Relaxed structures: amorphous P0.5Si0.5O1.64N0.41 on GaN

The learned potential PET-MAD made the insulator by melting and quenching. DFT then relaxed each cell, the stacks only partly.

A periodic stack with two interfaces, and hydrogen caps where the channel is cut (Ga120H18N138O72P20Si20), relaxed in r2SCAN:
388
Lattice="9.5674 5.5237 0 -9.5674 5.5237 0 0 0 47.3689" pbc="T T T"
Ga -9.543 5.521 -0.002
Ga 4.8 8.274 0
Ga -6.397 5.521 0.057
Ga -3.184 5.468 0.068
Ga 3.194 5.524 0.069
Ga 6.403 5.53 0.104
Ga 1.593 8.293 0.067
Ga 4.787 2.765 0.258
N 0.012 1.861 0.516
N -1.55 4.567 0.591
N -0.002 7.315 0.622
N -3.161 7.353 0.566
N -3.167 1.858 0.663
N 3.182 1.867 0.657
N -7.979 4.608 0.701
N -4.812 4.582 0.666
N 1.62 4.612 0.667
N 4.796 4.594 0.709
N 3.184 7.377 0.653
N -1.584 10.118 0.65
Ga -0.005 1.849 2.534
Ga 3.171 1.843 2.624
Ga -3.18 1.856 2.595
Ga -4.795 4.593 2.608
Ga -1.574 4.586 2.558
Ga 1.593 4.606 2.598
Ga 0.002 7.349 2.58
Ga -3.17 7.359 2.612
Ga 3.188 7.373 2.602
Ga -1.589 10.127 2.6
Ga 1.59 10.127 2.619
Ga 4.783 4.614 2.654
N 0 0 3.237
N -4.784 2.762 3.237
N -1.595 2.762 3.237
N 1.595 2.762 3.237
N 4.784 2.762 3.237
N -6.378 5.524 3.237
N -3.189 5.524 3.237
N 0 5.524 3.237
N 3.189 5.524 3.237
N 6.378 5.524 3.237
N -1.595 8.286 3.237
N 1.595 8.286 3.237
Ga 0 0 5.194
Ga -4.784 2.762 5.194
Ga -1.595 2.762 5.194
Ga 1.595 2.762 5.194
Ga 4.784 2.762 5.194
Ga -6.378 5.524 5.194
Ga -3.189 5.524 5.194
Ga 0 5.524 5.194
Ga 3.189 5.524 5.194
Ga 6.378 5.524 5.194
Ga -1.595 8.286 5.194
Ga 1.595 8.286 5.194
N -3.189 1.841 5.835
N 0 1.841 5.835
N 3.189 1.841 5.835
N -7.973 4.603 5.835
N -4.784 4.603 5.835
N -1.595 4.603 5.835
N 1.595 4.603 5.835
N 4.784 4.603 5.835
N 7.973 4.603 5.835
N -3.189 7.365 5.835
N 0 7.365 5.835
N 3.189 7.365 5.835
Ga -3.189 1.841 7.792
Ga 0 1.841 7.792
Ga 3.189 1.841 7.792
Ga -7.973 4.603 7.792
Ga -4.784 4.603 7.792
Ga -1.595 4.603 7.792
Ga 1.595 4.603 7.792
Ga 4.784 4.603 7.792
Ga 7.973 4.603 7.792
Ga -3.189 7.365 7.792
Ga 0 7.365 7.792
Ga 3.189 7.365 7.792
N 0 0 8.432
N -4.784 2.762 8.432
N -1.595 2.762 8.432
N 1.595 2.762 8.432
N 4.784 2.762 8.432
N -6.378 5.524 8.432
N -3.189 5.524 8.432
N 0 5.524 8.432
N 3.189 5.524 8.432
N 6.378 5.524 8.432
N -1.595 8.286 8.432
N 1.595 8.286 8.432
Ga 0 0 10.389
Ga -4.784 2.762 10.389
Ga -1.595 2.762 10.389
Ga 1.595 2.762 10.389
Ga 4.784 2.762 10.389
Ga -6.378 5.524 10.389
Ga -3.189 5.524 10.389
Ga 0 5.524 10.389
Ga 3.189 5.524 10.389
Ga 6.378 5.524 10.389
Ga -1.595 8.286 10.389
Ga 1.595 8.286 10.389
N -3.189 1.841 11.029
N 0 1.841 11.029
N 3.189 1.841 11.029
N -7.973 4.603 11.029
N -4.784 4.603 11.029
N -1.595 4.603 11.029
N 1.595 4.603 11.029
N 4.784 4.603 11.029
N 7.973 4.603 11.029
N -3.189 7.365 11.029
N 0 7.365 11.029
N 3.189 7.365 11.029
H -3.189 1.841 12.049
H 0 1.841 12.049
H 3.189 1.841 12.049
H -7.973 4.603 12.049
H -1.595 4.603 12.049
H 4.784 4.603 12.049
H -3.189 7.365 12.049
H 0 7.365 12.049
H 3.189 7.365 12.049
H -3.189 1.841 16.009
H 0 1.841 16.009
H 3.189 1.841 16.009
H -7.973 4.603 16.009
H -1.595 4.603 16.009
H 4.784 4.603 16.009
H -3.189 7.365 16.009
H 0 7.365 16.009
H 3.189 7.365 16.009
N -3.189 1.841 17.029
N 0 1.841 17.029
N 3.189 1.841 17.029
N -7.973 4.603 17.029
N -4.784 4.603 17.029
N -1.595 4.603 17.029
N 1.595 4.603 17.029
N 4.784 4.603 17.029
N 7.973 4.603 17.029
N -3.189 7.365 17.029
N 0 7.365 17.029
N 3.189 7.365 17.029
Ga 0 0 17.669
Ga -4.784 2.762 17.669
Ga -1.595 2.762 17.669
Ga 1.595 2.762 17.669
Ga 4.784 2.762 17.669
Ga -6.378 5.524 17.669
Ga -3.189 5.524 17.669
Ga 0 5.524 17.669
Ga 3.189 5.524 17.669
Ga 6.378 5.524 17.669
Ga -1.595 8.286 17.669
Ga 1.595 8.286 17.669
N 0 0 19.626
N -4.784 2.762 19.626
N -1.595 2.762 19.626
N 1.595 2.762 19.626
N 4.784 2.762 19.626
N -6.378 5.524 19.626
N -3.189 5.524 19.626
N 0 5.524 19.626
N 3.189 5.524 19.626
N 6.378 5.524 19.626
N -1.595 8.286 19.626
N 1.595 8.286 19.626
Ga -3.189 1.841 20.266
Ga 0 1.841 20.266
Ga 3.189 1.841 20.266
Ga -7.973 4.603 20.266
Ga -4.784 4.603 20.266
Ga -1.595 4.603 20.266
Ga 1.595 4.603 20.266
Ga 4.784 4.603 20.266
Ga 7.973 4.603 20.266
Ga -3.189 7.365 20.266
Ga 0 7.365 20.266
Ga 3.189 7.365 20.266
N -3.189 1.841 22.223
N 0 1.841 22.223
N 3.189 1.841 22.223
N -7.973 4.603 22.223
N -4.784 4.603 22.223
N -1.595 4.603 22.223
N 1.595 4.603 22.223
N 4.784 4.603 22.223
N 7.973 4.603 22.223
N -3.189 7.365 22.223
N 0 7.365 22.223
N 3.189 7.365 22.223
Ga 0 0 22.863
Ga -4.784 2.762 22.863
Ga -1.595 2.762 22.863
Ga 1.595 2.762 22.863
Ga 4.784 2.762 22.863
Ga -6.378 5.524 22.863
Ga -3.189 5.524 22.863
Ga 0 5.524 22.863
Ga 3.189 5.524 22.863
Ga 6.378 5.524 22.863
Ga -1.595 8.286 22.863
Ga 1.595 8.286 22.863
N 0 0 24.82
N -4.784 2.762 24.82
N -1.595 2.762 24.82
N 1.595 2.762 24.82
N 4.784 2.762 24.82
N -6.378 5.524 24.82
N -3.189 5.524 24.82
N 0 5.524 24.82
N 3.189 5.524 24.82
N 6.378 5.524 24.82
N -1.595 8.286 24.82
N 1.595 8.286 24.82
Ga -4.775 4.589 25.441
Ga -1.575 4.596 25.415
Ga -3.203 7.39 25.414
Ga -3.188 1.847 25.507
Ga -0.009 1.837 25.476
Ga 3.18 1.866 25.475
Ga 1.598 4.589 25.531
Ga 4.794 4.61 25.511
Ga 7.97 4.611 25.464
Ga 0.008 7.367 25.487
Ga 3.187 7.366 25.473
Ga 1.578 10.106 25.474
N -1.559 4.615 27.31
N -3.286 7.44 27.318
N -0.059 1.805 27.392
N -4.76 4.619 27.439
N 7.971 4.604 27.367
N -0.003 7.378 27.436
N 3.197 7.371 27.368
N -3.195 1.895 27.48
N 3.146 1.863 27.475
N 1.6 4.543 27.526
N 4.811 4.62 27.491
N 1.612 10.094 27.46
Ga -6.38 5.53 27.815
Ga -3.136 5.585 27.852
Ga -1.643 8.249 27.955
Ga -1.58 2.833 28.058
Ga 4.743 2.788 28.114
Ga -0.007 5.55 28.062
Ga 3.194 5.547 28.071
Ga 6.429 5.573 28.126
Ga 4.746 8.286 28.123
Ga 0.011 11.029 28.079
Ga 1.604 8.232 28.244
Ga 1.493 2.654 28.266
O -2.256 6.195 29.339
O -1.868 8.531 29.792
O -0.049 10.235 29.799
N 1.069 1.828 29.93
N -1.261 3.267 29.929
O 0.175 5.466 29.932
N 7.034 5.568 29.941
O 3.554 5.82 29.873
O 4.415 2.66 29.992
N 1.827 7.832 30.016
N 4.475 8.257 30.019
P -1.441 9.88 30.311
O -4.223 5.236 30.417
P 3.193 7.241 30.434
P -0.125 2.326 30.777
P -0.719 4.592 30.78
Si -2.916 6.14 30.777
Si -4.785 3.919 31.183
P -4.934 7.902 31.486
O -1.768 5.356 31.631
Si 7.221 6.02 31.591
O -3.438 7.41 31.624
O -0.963 1.39 31.719
N 0.082 3.648 31.828
O -1.624 10.033 31.863
O -6.106 4.457 32.025
O 3.433 7.077 32
N -5.951 7.007 32.236
O -3.645 3.485 32.265
O 4.679 3.755 32.253
O 6.006 6.402 32.512
O -0.312 7.186 33.004
P -5.842 5.657 33.078
O 2.223 3.975 33.194
Si 4.555 6.827 33.162
Si 0.659 3.781 33.446
Si 3.74 4.078 33.56
Si -3.935 3.835 33.88
N -4.557 5.363 33.915
O 4.126 5.549 34.026
O -7.094 5.668 34.03
O 0.416 2.356 34.156
O 4.677 8.044 34.196
O 0.052 5.023 34.257
P 0.099 6.65 34.304
N 1.553 7.066 34.833
O 4.006 3.159 34.909
O -2.676 3.602 34.883
N 7.825 6.497 35.396
Si -0.101 1.618 35.507
O -0.975 6.912 35.472
Si -7.191 5.368 35.648
O 5.945 4.4 35.731
O 2.461 9.293 35.825
Si -2.212 2.566 36.022
O -8.597 6.078 36.034
O -1.114 9.457 36.076
P 4.701 3.641 36.207
Si 7.387 5.09 36.236
P 1.888 7.852 36.159
O -0.65 2.858 36.461
O -5.996 6.003 36.526
Si -0.735 7.993 36.694
O 3.191 7.178 36.805
O 3.759 4.615 36.944
O -4.524 7.963 37.052
O -3.255 2.432 37.257
N 0.807 7.933 37.279
O 7.007 5.462 37.785
Si 3.422 5.964 37.824
P -5.65 6.827 37.849
O -1.77 7.755 37.941
O 2.806 2.165 38.262
Si 6.25 6.772 38.36
O 2.121 5.541 38.744
N -4.728 5.98 38.746
O 4.719 6.344 38.709
O 0.295 10.663 39.013
O -0.191 6.349 39.494
Si -1.417 7.464 39.47
O -2.54 1.718 39.704
P 1.311 6.314 39.851
Si -4.107 6.105 40.263
O -2.624 6.851 40.289
O 1.944 7.536 40.297
O -0.966 8.829 40.317
P -0.118 10.143 40.295
N -3.631 4.451 40.813
O 1.144 5.171 41.051
Si 7.334 6.595 41.129
O 8.661 5.665 41.214
O 1.091 9.82 41.286
O 6.125 5.579 41.453
N -5.002 6.801 41.49
N 2.588 3.105 41.676
O 3.459 5.537 41.704
P -2.944 3.842 41.985
P 2.247 4.573 41.965
N -2.237 2.39 42.289
P 3.912 2.402 42.257
Si 4.9 5.186 42.364
O 4.913 3.62 42.721
P 1.589 9.451 42.703
O 2.522 8.362 42.888
O -7.523 5.313 43.257
N -2.566 4.426 43.455
O 1.904 4.931 43.511
O 0.171 9.217 43.514
N 0.041 3.28 43.647
O 4.953 6.23 43.627
O -6.074 7.444 43.725
Si -1.542 3.009 43.909
O -4.944 5.034 43.898
Si -6.305 5.91 44.154
P -3.503 5.457 44.376
O -3.23 6.894 44.378
P 0.954 4.128 44.554
P 4.834 6.301 45.148
P 0.074 9.214 45.076
O -1.87 2.433 45.374
O 0.285 5.24 45.442
O 1.854 3.298 45.519
O -1.187 8.461 45.507
O -0.012 10.678 45.542
O 3.556 5.594 45.624
O 4.796 7.773 45.566
O 1.339 8.525 45.612
O 6.073 5.545 45.666
O -6.671 5.837 45.693
O -3.31 4.798 45.76
Ga -1.632 2.74 47.178
Ga 1.624 2.806 47.29
Ga 0.048 5.482 47.29
Ga -1.552 8.289 47.332

A periodic stack with two interfaces, and hydrogen caps where the channel is cut (Ga120H18N138O72P20Si20), relaxed in r2SCAN:
388
Lattice="9.5674 5.5237 0 -9.5674 5.5237 0 0 0 47.4066" pbc="T T T"
Ga 6.392 5.448 0.041
Ga 1.605 2.779 0.129
Ga -6.367 5.559 0.096
Ga 1.598 8.337 0.087
Ga 0.014 0.063 0.179
Ga -4.724 2.737 0.2
N -1.604 4.602 0.443
N -3.221 7.403 0.404
N 1.607 4.688 0.534
N 3.252 1.892 0.612
N 4.719 4.606 0.595
N -0.005 7.398 0.626
N 0.005 1.897 0.728
N -7.978 4.627 0.713
N -4.793 4.618 0.713
N 3.165 7.463 0.744
N -1.54 10.115 0.677
N 6.382 7.246 0.78
Ga -1.599 4.603 2.521
Ga 4.771 4.589 2.548
Ga -3.208 7.379 2.477
Ga -0.003 1.851 2.639
Ga -7.97 4.603 2.641
Ga -4.783 4.612 2.625
Ga 1.597 4.625 2.559
Ga -6.351 7.379 2.563
Ga -0.008 7.374 2.583
Ga -1.592 10.12 2.609
Ga 6.386 7.341 2.662
Ga 3.184 7.376 2.655
N 0 0 3.237
N -4.784 2.762 3.237
N -1.595 2.762 3.237
N 1.595 2.762 3.237
N 4.784 2.762 3.237
N -6.378 5.524 3.237
N -3.189 5.524 3.237
N 0 5.524 3.237
N 3.189 5.524 3.237
N 6.378 5.524 3.237
N -1.595 8.286 3.237
N 1.595 8.286 3.237
Ga 0 0 5.194
Ga -4.784 2.762 5.194
Ga -1.595 2.762 5.194
Ga 1.595 2.762 5.194
Ga 4.784 2.762 5.194
Ga -6.378 5.524 5.194
Ga -3.189 5.524 5.194
Ga 0 5.524 5.194
Ga 3.189 5.524 5.194
Ga 6.378 5.524 5.194
Ga -1.595 8.286 5.194
Ga 1.595 8.286 5.194
N -3.189 1.841 5.835
N 0 1.841 5.835
N 3.189 1.841 5.835
N -7.973 4.603 5.835
N -4.784 4.603 5.835
N -1.595 4.603 5.835
N 1.595 4.603 5.835
N 4.784 4.603 5.835
N 7.973 4.603 5.835
N -3.189 7.365 5.835
N 0 7.365 5.835
N 3.189 7.365 5.835
Ga -3.189 1.841 7.791
Ga 0 1.841 7.791
Ga 3.189 1.841 7.791
Ga -7.973 4.603 7.791
Ga -4.784 4.603 7.791
Ga -1.595 4.603 7.791
Ga 1.595 4.603 7.791
Ga 4.784 4.603 7.791
Ga 7.973 4.603 7.791
Ga -3.189 7.365 7.791
Ga 0 7.365 7.791
Ga 3.189 7.365 7.791
N 0 0 8.432
N -4.784 2.762 8.432
N -1.595 2.762 8.432
N 1.595 2.762 8.432
N 4.784 2.762 8.432
N -6.378 5.524 8.432
N -3.189 5.524 8.432
N 0 5.524 8.432
N 3.189 5.524 8.432
N 6.378 5.524 8.432
N -1.595 8.286 8.432
N 1.595 8.286 8.432
Ga 0 0 10.389
Ga -4.784 2.762 10.389
Ga -1.595 2.762 10.389
Ga 1.595 2.762 10.389
Ga 4.784 2.762 10.389
Ga -6.378 5.524 10.389
Ga -3.189 5.524 10.389
Ga 0 5.524 10.389
Ga 3.189 5.524 10.389
Ga 6.378 5.524 10.389
Ga -1.595 8.286 10.389
Ga 1.595 8.286 10.389
N -3.189 1.841 11.029
N 0 1.841 11.029
N 3.189 1.841 11.029
N -7.973 4.603 11.029
N -4.784 4.603 11.029
N -1.595 4.603 11.029
N 1.595 4.603 11.029
N 4.784 4.603 11.029
N 7.973 4.603 11.029
N -3.189 7.365 11.029
N 0 7.365 11.029
N 3.189 7.365 11.029
H -3.189 1.841 12.049
H 0 1.841 12.049
H 3.189 1.841 12.049
H -7.973 4.603 12.049
H -1.595 4.603 12.049
H 4.784 4.603 12.049
H -3.189 7.365 12.049
H 0 7.365 12.049
H 3.189 7.365 12.049
H -3.189 1.841 16.009
H 0 1.841 16.009
H 3.189 1.841 16.009
H -7.973 4.603 16.009
H -1.595 4.603 16.009
H 4.784 4.603 16.009
H -3.189 7.365 16.009
H 0 7.365 16.009
H 3.189 7.365 16.009
N -3.189 1.841 17.029
N 0 1.841 17.029
N 3.189 1.841 17.029
N -7.973 4.603 17.029
N -4.784 4.603 17.029
N -1.595 4.603 17.029
N 1.595 4.603 17.029
N 4.784 4.603 17.029
N 7.973 4.603 17.029
N -3.189 7.365 17.029
N 0 7.365 17.029
N 3.189 7.365 17.029
Ga 0 0 17.669
Ga -4.784 2.762 17.669
Ga -1.595 2.762 17.669
Ga 1.595 2.762 17.669
Ga 4.784 2.762 17.669
Ga -6.378 5.524 17.669
Ga -3.189 5.524 17.669
Ga 0 5.524 17.669
Ga 3.189 5.524 17.669
Ga 6.378 5.524 17.669
Ga -1.595 8.286 17.669
Ga 1.595 8.286 17.669
N 0 0 19.626
N -4.784 2.762 19.626
N -1.595 2.762 19.626
N 1.595 2.762 19.626
N 4.784 2.762 19.626
N -6.378 5.524 19.626
N -3.189 5.524 19.626
N 0 5.524 19.626
N 3.189 5.524 19.626
N 6.378 5.524 19.626
N -1.595 8.286 19.626
N 1.595 8.286 19.626
Ga -3.189 1.841 20.266
Ga 0 1.841 20.266
Ga 3.189 1.841 20.266
Ga -7.973 4.603 20.266
Ga -4.784 4.603 20.266
Ga -1.595 4.603 20.266
Ga 1.595 4.603 20.266
Ga 4.784 4.603 20.266
Ga 7.973 4.603 20.266
Ga -3.189 7.365 20.266
Ga 0 7.365 20.266
Ga 3.189 7.365 20.266
N -3.189 1.841 22.223
N 0 1.841 22.223
N 3.189 1.841 22.223
N -7.973 4.603 22.223
N -4.784 4.603 22.223
N -1.595 4.603 22.223
N 1.595 4.603 22.223
N 4.784 4.603 22.223
N 7.973 4.603 22.223
N -3.189 7.365 22.223
N 0 7.365 22.223
N 3.189 7.365 22.223
Ga 0 0 22.863
Ga -4.784 2.762 22.863
Ga -1.595 2.762 22.863
Ga 1.595 2.762 22.863
Ga 4.784 2.762 22.863
Ga -6.378 5.524 22.863
Ga -3.189 5.524 22.863
Ga 0 5.524 22.863
Ga 3.189 5.524 22.863
Ga 6.378 5.524 22.863
Ga -1.595 8.286 22.863
Ga 1.595 8.286 22.863
N 0 0 24.82
N -4.784 2.762 24.82
N -1.595 2.762 24.82
N 1.595 2.762 24.82
N 4.784 2.762 24.82
N -6.378 5.524 24.82
N -3.189 5.524 24.82
N 0 5.524 24.82
N 3.189 5.524 24.82
N 6.378 5.524 24.82
N -1.595 8.286 24.82
N 1.595 8.286 24.82
Ga 3.19 1.842 25.449
Ga -7.966 4.605 25.431
Ga -4.796 4.601 25.432
Ga 4.779 4.613 25.436
Ga -1.595 10.117 25.445
Ga 0.006 1.851 25.476
Ga -1.599 4.587 25.483
Ga 1.605 4.614 25.524
Ga -0.007 7.346 25.487
Ga -3.187 7.371 25.453
Ga 3.198 7.355 25.467
Ga 6.375 7.365 25.472
N -1.644 4.523 27.448
N -4.837 4.6 27.351
N 4.782 4.628 27.351
N 6.346 7.338 27.425
N -6.359 7.37 27.379
N -3.179 7.378 27.406
N 3.197 7.357 27.437
N -1.566 10.086 27.386
N 1.602 10.112 27.369
N 0.039 1.849 27.454
N 1.634 4.637 27.54
N -0.003 7.283 27.476
Ga 1.583 8.274 27.932
Ga 0.012 11.03 27.942
Ga -4.796 2.803 28.035
Ga 4.787 2.789 27.952
Ga -6.388 5.54 28.036
Ga -3.237 5.522 27.963
Ga 6.399 5.469 28.012
Ga -1.608 2.658 28.132
Ga 1.652 2.777 28.109
Ga -1.585 8.257 28.096
Ga -0.058 5.413 28.185
Ga 3.276 5.553 28.171
O -3.749 5.561 29.702
O -1.653 1.814 29.814
O 4.643 3.229 29.752
O -6.659 5.728 29.85
O 1.821 8.389 29.803
O 0.068 10.598 29.772
O 1.951 2.724 29.915
O -0.352 4.789 29.895
N 6.466 5.085 29.89
O -1.492 8.011 29.894
N -4.87 3.019 29.994
N 3.976 5.786 30.118
P 5.112 4.439 30.578
Si 2.436 1.455 30.724
Si -3.963 4.375 30.733
Si 7.138 6.35 30.791
P 4.402 7.196 30.835
O -2.548 3.763 31.201
P 0.18 10.904 31.228
Si -1.137 4.604 31.297
P 1.535 8.266 31.257
Si -1.287 7.501 31.373
O 1.077 1.013 31.619
O 5.743 6.937 31.642
O 0.403 7.299 31.563
O -1.77 6.041 31.741
O 8.345 5.692 31.825
N 3.011 7.675 31.896
O 0.971 9.645 31.874
O -6.082 7.151 31.982
N 5.233 4.141 32.083
O -4.703 5.032 32.069
N -0.155 3.949 32.507
O -1.889 8.49 32.486
P -5.181 6.265 32.878
Si -3.382 8.77 33.099
O -4.047 7.195 33.315
P 2.874 7.086 33.472
O 3.967 6.201 33.827
P -0.203 4.363 33.978
O -5.967 5.636 34.008
N 1.567 7.618 34.011
O 6.434 3.849 34.573
O -1.001 5.311 34.735
O 0.967 3.693 34.754
O -3.012 2.535 35.115
O 1.717 9.993 35.246
Si 1.459 8.42 35.522
O 1.776 1.352 35.562
Si -6.672 5.634 35.595
Si 1.543 2.856 36.025
O -5.337 6.922 35.986
Si 6.509 4.36 36.112
O 5.897 5.854 36.207
O 0.084 8.034 36.255
O 3.001 3.512 36.442
P 6.277 7.388 36.383
O 2.71 7.852 36.381
O -5.863 4.724 36.725
P 4.174 2.582 36.906
O 5.443 3.408 36.92
O -1.657 9.7 36.86
O 5.108 7.989 37.24
O 0.571 3.121 37.297
Si 3.671 8.742 37.317
O -2.079 1.813 37.363
Si -0.694 8.579 37.582
N 1.583 1.01 38.417
O -1.622 7.555 38.395
O -5.574 7.721 38.382
O 0.516 9.058 38.63
P 0.751 2.361 38.688
O 1.464 6.698 38.781
O 3.008 8.755 38.828
P -2.094 1.523 39.019
N -1.788 4.972 39.201
O 7.438 5.601 39.22
P 1.632 8.082 39.23
P -6.784 7.121 39.333
N -0.671 2.413 39.402
O 1.923 3.034 39.576
N -3.027 2.6 39.711
Si -1.742 6.539 39.672
P -1.829 3.656 40.032
O -6.077 6.44 40.395
O -3.135 7.054 40.519
O -0.61 6.899 40.795
O 1.577 8.195 40.823
O 0.992 1.011 41.381
N -1.52 3.774 41.598
Si 0.733 6.987 41.611
O -3.998 4.912 41.677
O 1.597 5.633 41.786
P -3.548 6.431 41.886
P -2.551 4.492 42.531
O -4.716 7.28 42.456
O 3.991 4.304 42.598
P 1.219 1.061 42.799
N -2.347 6.082 42.886
Si 2.658 5.22 42.969
O 0.328 7.525 43.212
O 2.373 1.956 43.4
Si 4.774 3.105 43.406
O -8.042 5.13 43.425
O 3.106 6.778 43.35
O -3.218 8.892 43.511
O 0.011 1.633 43.631
N -2.913 3.554 43.758
O 7.928 5.256 43.969
N 1.917 4.418 44.227
O -5.406 3.405 44.484
Si -2.281 9.47 44.645
P 2.427 3.029 44.661
P 0.162 7.562 44.747
Si 3.257 7.579 44.71
Si -0.79 0.825 44.754
P -3.916 3.88 44.886
N 4.044 2.895 45.016
Si -7.864 4.697 44.981
N -1.107 8.383 45.305
N 1.642 8.424 45.255
O -3.875 5.314 45.483
O 0.246 6.227 45.473
O -9.257 5.371 45.65
O 1.537 2.405 45.744
O -6.637 5.326 45.722
O 3.76 6.563 45.831
O -1.531 1.583 45.898
O 6.388 4.328 45.937
O -3.658 2.954 46.087
Ga 4.736 2.876 46.981
Ga -3.283 5.515 47.278
Ga 0.008 5.597 47.297
Ga -1.573 8.329 47.27
Ga -1.681 2.667 47.385
Ga 3.234 5.666 47.389
